Relaxed surfaces of MgSiN2 (R-3m)

Miller indices refer to the conventional cell with roughly a = 2.8 Å, c = 14.4 Å. A slab's termination, or an adsorbate's site, needn't be the most stable one. Unless it was free, the lattice is the bulk crystal's, which may come from another functional.

A (10-14) slab (7 Mg, 14 N and 7 Si atoms), relaxed in r2SCAN:
28
Lattice="2.827 0 0 0 5.8436 0 0 0 26.7182" pbc="T T F"
Mg 1.414 1.722 7.114
N 0 3.404 7.142
N 0 0.08 7.33
Si 1.414 4.608 7.401
N 1.414 4.727 9.228
Si 0 0.205 9.292
Mg 0 3.072 9.285
N 1.414 1.479 9.383
N 0 0.26 11.222
Si 1.414 1.552 11.333
Mg 1.414 4.473 11.327
N 0 2.852 11.433
N 1.414 1.621 13.255
Mg 0 0 13.359
Si 0 2.922 13.359
N 1.414 4.223 13.463
N 0 2.991 15.286
Mg 1.414 1.371 15.392
Si 1.414 4.292 15.385
N 0 5.584 15.496
N 1.414 4.365 17.336
Mg 0 2.772 17.434
Si 0 5.639 17.426
N 1.414 1.116 17.49
Si 1.414 1.236 19.317
N 0 5.764 19.388
N 0 2.44 19.576
Mg 1.414 4.122 19.605
